Relaxed point defects in In8SbAs7 (F-43m)

Each is one defect in a periodic cell, named by the atoms that it adds and removes. Nearby atoms may have rearranged, and its site needn't be the most stable one. Unless it was free, the lattice is the bulk crystal's, which may come from another functional.

One interstitial Ga atom (As56GaIn64Sb8, charge +1), loosely relaxed in r2SCAN+rVV10:
129
Lattice="-12.2778 0 12.2778 0 12.2778 12.2778 -12.2778 12.2778 0" pbc="T T T"
As -3.073 3.065 0.009
As -3.071 0.002 3.07
As -6.131 3.063 3.071
As -0.009 3.065 3.072
As -3.071 6.125 3.071
As -9.195 6.153 3.06
As -12.275 9.208 3.072
As -6.161 9.187 3.066
As -9.216 12.267 3.073
In -4.609 4.603 4.609
In -7.672 7.661 4.616
In -10.747 10.74 4.611
In -13.81 13.803 4.607
As -3.071 3.064 6.13
As -6.142 6.129 6.141
As -9.212 9.198 6.132
As -12.28 12.271 6.137
Sb -6.141 12.27 6.142
Sb -12.275 18.411 6.141
As -9.2 3.048 6.158
As -15.354 9.205 6.15
As -3.067 9.189 6.159
As -9.214 15.347 6.151
In -7.671 4.603 7.671
In -10.686 7.707 7.716
In -4.616 7.66 7.672
In -13.805 10.737 7.66
In -7.719 10.669 7.719
In -10.744 13.796 7.659
In -16.832 13.864 7.716
In -13.871 16.825 7.716
As -9.213 0 9.212
As -6.158 3.047 9.198
As -12.276 3.066 9.216
As -15.356 6.143 9.212
As -9.208 6.124 9.208
As -3.058 6.152 9.195
As -12.293 9.182 9.193
As -6.133 9.198 9.211
As -0.007 9.205 9.212
As -15.362 12.252 9.191
As -9.191 12.278 9.191
As -3.074 12.268 9.216
As -6.153 15.347 9.214
As -12.258 15.355 9.189
As -9.213 18.41 9.212
In -10.609 10.603 10.608
In -13.861 13.855 10.612
In -16.866 16.865 10.628
In -10.748 4.605 10.747
In -13.809 7.651 10.748
In -7.716 7.706 10.686
In -16.892 10.738 10.744
In -4.612 10.74 10.747
In -19.966 13.809 10.747
In -7.66 13.797 10.746
In -10.746 16.883 10.746
In -13.817 19.959 10.745
Sb -12.219 12.217 12.221
As -9.217 3.066 12.274
As -12.28 6.13 12.28
As -15.365 9.186 12.261
As -9.194 9.183 12.292
As -3.073 9.209 12.274
As -18.447 12.252 12.265
As -6.138 12.271 12.28
As -15.379 15.377 12.268
As -9.19 15.356 12.259
Sb -18.415 18.405 12.29
As -12.263 18.44 12.263
Sb -6.142 18.412 12.276
As -9.214 21.482 12.283
Sb -12.281 24.552 12.281
In -13.812 4.6 13.811
In -10.748 7.652 13.808
In -19.966 10.733 13.82
In -7.661 10.738 13.806
In -17.006 13.81 13.819
Ga -13.823 13.832 13.824
In -4.607 13.804 13.811
In -13.822 17.006 13.819
In -10.744 19.959 13.818
In -16.836 7.711 13.874
In -13.866 10.609 13.865
In -22.973 13.863 13.871
In -10.611 13.856 13.865
In -20.028 16.83 13.867
In -7.717 16.826 13.873
In -16.841 20.021 13.863
In -13.869 22.965 13.869
As -9.213 6.143 15.355
As -12.262 9.186 15.365
As -6.152 9.205 15.354
As -15.378 12.268 15.373
As -9.191 12.253 15.365
As -18.449 15.364 15.377
As -12.271 15.378 15.376
As -15.377 18.442 15.377
In -13.874 7.711 16.836
In -20.027 13.852 16.846
In -7.714 13.864 16.837
In -22.971 16.82 16.829
In -13.862 20.019 16.842
In -16.825 22.962 16.825
In -16.871 10.625 16.867
In -10.745 10.738 16.893
In -16.901 16.889 16.899
In -10.629 16.867 16.865
In -19.953 19.946 16.891
In -13.821 13.809 17.003
As -9.211 9.204 18.417
As -12.266 12.253 18.445
As -15.379 15.364 18.447
As -18.427 18.417 18.426
Sb -12.289 18.405 18.417
Sb -18.416 24.54 18.418
In -13.822 10.734 19.966
In -10.748 13.809 19.965
In -16.846 13.854 20.027
In -13.868 16.83 20.027
In -19.955 16.883 19.954
In -16.891 19.946 19.952
In -22.971 20.003 20.01
In -20.011 22.964 20.011
As -18.418 21.482 21.488
In -13.871 13.862 22.974
In -16.83 16.821 22.971
In -20.01 20.002 22.971
In -22.971 22.964 22.971

One interstitial Ga atom (As56GaIn64Sb8, charge +2, atomic moments summing to 0.6 μB), relaxed in r2SCAN+rVV10:
129
Lattice="-12.2778 0 12.2778 0 12.2778 12.2778 -12.2778 12.2778 0" pbc="T T T"
As -3.071 3.067 0.006
As -9.214 9.208 0.005
As -3.069 0.004 3.068
As -6.125 3.064 3.065
As -0.007 3.067 3.07
As -9.199 6.147 3.051
As -3.067 6.125 3.066
As -12.274 9.214 3.07
As -6.153 9.193 3.054
As -9.218 12.271 3.071
In -4.603 4.602 4.602
In -7.666 7.66 4.615
In -10.745 10.742 4.607
In -13.807 13.805 4.601
As -3.066 3.065 6.124
As -6.135 6.128 6.133
As -9.207 9.199 6.125
As -12.277 12.274 6.131
As -15.356 9.211 6.152
As -3.054 9.193 6.151
As -9.216 15.351 6.155
In -7.667 4.611 7.665
In -10.676 7.696 7.7
In -4.617 7.661 7.664
In -13.801 10.744 7.651
In -7.702 10.668 7.701
In -10.746 13.796 7.653
In -16.83 13.868 7.703
In -13.869 16.827 7.706
As -9.214 0.001 9.213
As -12.276 3.066 9.218
As -15.356 6.149 9.213
As -9.206 6.121 9.205
As -3.051 6.148 9.197
As -12.294 9.178 9.182
As -6.127 9.199 9.205
As -0.006 9.207 9.213
As -15.371 12.248 9.184
As -9.183 12.282 9.181
As -3.073 12.271 9.217
As -18.431 15.32 9.198
As -12.252 15.364 9.186
As -6.156 15.35 9.215
As -9.212 18.413 9.213
In -10.579 10.574 10.577
In -13.851 13.846 10.574
In -16.862 16.859 10.624
In -10.747 4.604 10.745
In -13.803 7.647 10.748
In -7.702 7.697 10.675
In -16.897 10.738 10.742
In -4.609 10.742 10.744
In -19.973 13.812 10.747
In -7.654 13.795 10.746
In -10.743 16.891 10.744
In -13.818 19.968 10.744
Sb -12.221 12.217 12.223
As -9.22 3.067 12.274
As -12.278 6.128 12.278
As -15.37 9.184 12.252
As -9.185 9.179 12.294
As -3.072 9.215 12.273
As -18.451 12.253 12.259
As -6.133 12.274 12.277
As -15.341 15.339 12.32
As -9.186 15.364 12.253
Sb -18.4 18.393 12.298
As -12.26 18.447 12.259
Sb -12.279 24.553 12.279
In -13.81 4.598 13.809
In -10.748 7.647 13.803
In -19.972 10.737 13.819
In -7.651 10.743 13.801
In -17.05 13.817 13.829
Ga -13.799 13.811 13.798
In -4.601 13.805 13.807
In -13.827 17.052 13.826
In -10.744 19.967 13.818
In -16.834 7.702 13.869
In -13.854 10.572 13.856
In -10.572 13.846 13.854
In -22.975 13.864 13.869
In -20.039 16.834 13.864
In -7.706 16.828 13.869
In -16.841 20.035 13.861
In -13.868 22.97 13.868
As -15.338 12.315 15.334
As -12.322 15.337 15.337
As -9.213 6.149 15.355
As -12.251 9.182 15.371
As -6.152 9.211 15.355
As -9.183 12.247 15.373
As -18.461 15.379 15.387
As -15.387 18.458 15.386
In -13.869 7.701 16.835
In -20.037 13.856 16.847
In -7.702 13.868 16.832
In -22.968 16.819 16.824
In -13.861 20.035 16.842
In -16.821 22.967 16.821
In -16.86 10.624 16.858
In -10.742 10.737 16.899
In -16.904 16.898 16.904
In -10.626 16.858 16.859
In -19.953 19.95 16.89
In -13.83 13.816 17.047
Sb -18.401 12.284 18.401
As -12.261 12.253 18.45
As -9.2 15.32 18.429
Sb -24.541 18.412 18.419
As -18.429 18.423 18.429
Sb -12.298 18.393 18.399
As -21.487 21.483 18.42
Sb -18.416 24.538 18.417
As -15.387 15.378 18.46
In -13.82 10.738 19.972
In -10.747 13.812 19.972
In -16.847 13.856 20.037
In -13.865 16.834 20.038
In -19.955 16.886 19.955
In -22.97 20.007 20.013
In -16.89 19.951 19.953
In -20.011 22.967 20.013
As -18.419 21.484 21.488
In -13.87 13.863 22.975
In -16.825 16.819 22.968
In -20.011 20.007 22.971
In -22.972 22.966 22.972
Sb -18.418 18.412 24.542
